Relaxed point defects in Ho2HfPt9 (P4/mmm)

Each is one defect in a periodic cell, named by the atoms that it adds and removes. Nearby atoms may have rearranged, and its site needn't be the most stable one. Unless it was free, the lattice is the bulk crystal's, which may come from another functional.

One Ho vacancy (Hf8Ho15Pt72), relaxed in r2SCAN:
95
Lattice="8.107 8.107 0 -8.107 8.107 0 0 0 12.1551" pbc="T T T"
Hf 0 0 0.015
Pt -2.02 2.02 0.013
Pt 2.02 2.02 0.013
Hf 0 4.024 0.031
Hf -4.054 4.054 0.002
Hf 4.054 4.054 0.002
Pt -6.087 6.087 0.013
Pt -2.029 6.078 0.003
Pt 2.029 6.078 0.003
Pt 6.087 6.087 0.013
Hf -4.083 8.107 0.031
Hf 4.083 8.107 0.031
Pt -2.029 10.136 0.003
Pt 2.029 10.136 0.003
Hf 0 12.19 0.031
Pt 0 6.078 1.944
Pt -2.029 8.107 1.944
Pt 2.029 8.107 1.944
Pt 0 10.136 1.944
Pt 0 1.986 1.989
Pt -2.027 4.047 1.953
Pt 2.027 4.047 1.953
Pt -4.06 6.08 1.953
Pt 4.06 6.08 1.953
Pt -6.121 8.107 1.989
Pt 6.121 8.107 1.989
Pt -4.06 10.134 1.953
Pt 4.06 10.134 1.953
Pt -2.027 12.167 1.953
Pt 2.027 12.167 1.953
Pt 0 14.228 1.989
Pt -1.966 1.966 4.003
Pt 1.966 1.966 4.003
Ho 0 4.046 4.045
Ho -4.054 4.054 4.045
Ho 4.054 4.054 4.045
Pt -6.141 6.141 4.003
Pt -2.027 6.08 4.011
Pt 2.027 6.08 4.011
Pt 6.141 6.141 4.003
Ho -4.061 8.107 4.045
Ho 0 8.107 4.048
Ho 4.061 8.107 4.045
Pt -2.027 10.134 4.011
Pt 2.027 10.134 4.011
Ho 0 12.168 4.045
Pt 0 1.964 6.005
Pt -6.143 8.107 6.005
Pt 6.143 8.107 6.005
Pt 0 14.25 6.005
Pt -2.026 4.043 6.069
Pt 2.026 4.043 6.069
Pt -4.064 6.081 6.069
Pt 0 6.076 6.079
Pt 4.064 6.081 6.069
Pt -2.031 8.107 6.079
Pt 2.031 8.107 6.079
Pt -4.064 10.133 6.069
Pt 0 10.138 6.079
Pt 4.064 10.133 6.069
Pt -2.026 12.171 6.069
Pt 2.026 12.171 6.069
Ho 0 0 8.096
Pt -2.022 2.022 8.135
Pt 2.022 2.022 8.135
Ho 0 4.026 8.082
Ho -4.054 4.054 8.111
Ho 4.054 4.054 8.111
Pt -6.085 6.085 8.135
Pt -2.027 6.08 8.148
Pt 2.027 6.08 8.148
Pt 6.085 6.085 8.135
Ho -4.081 8.107 8.082
Ho 0 8.107 8.12
Ho 4.081 8.107 8.082
Pt -2.027 10.134 8.148
Pt 2.027 10.134 8.148
Ho 0 12.188 8.082
Pt 0 2.022 10.211
Pt -2.022 4.05 10.216
Pt 2.022 4.05 10.216
Pt -4.057 6.085 10.216
Pt 0 6.069 10.216
Pt 4.057 6.085 10.216
Pt -6.085 8.107 10.211
Pt -2.038 8.107 10.216
Pt 2.038 8.107 10.216
Pt 6.085 8.107 10.211
Pt -4.057 10.129 10.216
Pt 0 10.145 10.216
Pt 4.057 10.129 10.216
Pt -2.022 12.164 10.216
Pt 2.022 12.164 10.216
Pt 0 14.192 10.211
Hf 0 8.107 12.149
